Relaxed surfaces of Ga2Li4Cu (R-3m)

Miller indices refer to the conventional cell with roughly a = 4.3 Å, c = 18.3 Å. A slab's termination, or an adsorbate's site, needn't be the most stable one. Unless it was free, the lattice is the bulk crystal's, which may come from another functional.

A (10-11) slab (4 Cu, 8 Ga and 16 Li atoms), relaxed in r2SCAN:
28
Lattice="4.3325 0 0 -2.1663 6.2254 0 0 0 28.3112" pbc="T T F"
Li 2.166 1.845 6.87
Li 0 4.866 7.448
Ga 0 2.304 8.246
Cu 2.166 6.169 8.658
Ga 2.166 3.728 8.954
Li 2.166 1.17 9.633
Li 0 4.689 10.115
Li 0 2.138 10.827
Li 2.166 5.755 11.214
Ga 2.166 3.175 11.814
Cu 2.166 0.744 12.324
Ga 0 4.542 12.765
Li 0 1.972 13.377
Li 2.166 5.524 13.839
Li 2.166 2.963 14.472
Li 2.166 0.289 14.934
Ga 0 3.945 15.547
Cu 0 1.518 15.988
Ga 2.166 5.311 16.497
Li 2.166 2.731 17.097
Li 2.166 0.123 17.484
Li 0 3.798 18.196
Li 0 1.091 18.678
Ga 2.166 4.759 19.357
Cu 2.166 2.318 19.653
Ga 0 6.183 20.065
Li 0 3.621 20.863
Li 0 0.416 21.441

A (01-12) slab (4 Cu, 8 Ga and 16 Li atoms), relaxed in r2SCAN:
28
Lattice="4.3325 0 0 0 6.5916 0 0 0 27.6109" pbc="T T F"
Li 0 4.285 6.844
Li 0 0.932 7.681
Ga 2.166 2.961 7.782
Cu 2.166 5.201 8.605
Li 0 3.137 9.24
Ga 2.166 0.962 9.423
Li 0 5.701 9.931
Li 2.166 3.311 10.631
Ga 0 1.446 11.149
Li 2.166 5.844 11.446
Cu 0 3.752 12.083
Li 2.166 1.645 12.619
Ga 0 6.036 12.979
Li 2.166 4.195 13.567
Li 0 1.869 14.044
Ga 2.166 0.028 14.631
Li 0 4.419 14.992
Cu 2.166 2.312 15.528
Li 0 0.22 16.164
Ga 2.166 4.618 16.462
Li 0 2.753 16.98
Li 2.166 0.363 17.68
Ga 0 5.102 18.188
Li 2.166 2.927 18.371
Cu 0 0.863 19.006
Ga 0 3.103 19.828
Li 2.166 5.132 19.93
Li 2.166 1.779 20.767

A (20-25) slab (7 Cu, 14 Ga and 28 Li atoms), relaxed in r2SCAN with the first 20 atoms held:
49
Lattice="4.3325 0 0 -2.1663 13.7067 0 0 0 26.7242" pbc="T T F"
Ga 0 9.911 11.181
Li 2.166 1.441 11.307
Li 2.166 6.268 11.643
Ga 2.166 11.505 11.769
Li 0 2.678 12.078
Cu 0 7.709 12.31
Li 0 12.74 12.541
Ga 2.166 3.913 12.851
Li 2.166 9.15 12.977
Li 0 0.271 13.313
Ga 0 5.508 13.439
Li 0 10.388 13.748
Cu 2.166 1.712 13.979
Li 2.166 6.743 14.211
Ga 2.166 11.622 14.52
Li 0 3.153 14.646
Li 0 7.98 14.982
Ga 0 13.217 15.108
Li 2.166 4.39 15.417
Cu 2.166 9.421 15.649
Li 0.001 7.258 6.939
Ga 2.167 8.227 8.023
Li -0.001 4.347 8.103
Li 2.166 11.173 8.417
Li 2.167 1.074 8.469
Ga 0 9.634 8.514
Cu 2.167 5.964 8.903
Ga 0 2.127 9.577
Li 0 7.314 9.707
Ga 2.166 3.663 9.798
Li 0 12.204 9.964
Li 2.167 8.853 10.446
Cu 2.166 13.693 10.651
Li 0 4.886 10.774
Li 0 0.795 15.849
Ga 0 5.718 16.33
Li 0 10.716 16.298
Li 2.167 2.083 16.685
Ga 2.168 7.263 16.743
Li 2.167 12.162 17.091
Cu -0.001 3.448 17.223
Li 0.001 8.022 17.911
Ga 0 13.568 17.97
Li 2.166 5.002 18.101
Ga 0 1.359 18.388
Li 2.168 9.657 18.369
Cu 0.002 11.264 18.644
Li 2.167 2.07 19.618
Li 2.168 12.741 19.681

A (11-20) slab (5 Cu, 10 Ga and 20 Li atoms), relaxed in r2SCAN:
35
Lattice="6.5916 0 0 -2.8477 6.9429 0 0 0 22.8051" pbc="T T F"
Li 4.678 1.791 6.9
Li 0.684 2.845 6.933
Li 3.06 4.098 6.933
Li -0.934 5.152 6.9
Ga 2.282 0.83 7.158
Ga 1.462 6.113 7.158
Cu 0 0 7.304
Ga 2.881 2.558 9.126
Cu -1.424 3.471 9.056
Ga 0.863 4.384 9.126
Li 4.508 0.582 9.298
Li 0.436 1.544 9.271
Li 3.308 5.399 9.271
Li -0.764 6.361 9.298
Cu 0 0 11.403
Ga 2.294 0.956 11.403
Li 4.76 2.002 11.403
Li 0.642 3.041 11.403
Li 3.102 3.902 11.403
Li -1.016 4.941 11.403
Ga 1.45 5.987 11.403
Li 4.508 0.582 13.507
Li 0.436 1.544 13.534
Li 3.308 5.399 13.534
Li -0.764 6.361 13.507
Ga 2.881 2.558 13.68
Cu -1.424 3.471 13.749
Ga 0.863 4.384 13.68
Cu 0 0 15.501
Ga 2.282 0.83 15.647
Ga 1.462 6.113 15.647
Li 4.678 1.791 15.905
Li 0.684 2.845 15.872
Li 3.06 4.098 15.872
Li -0.934 5.152 15.905
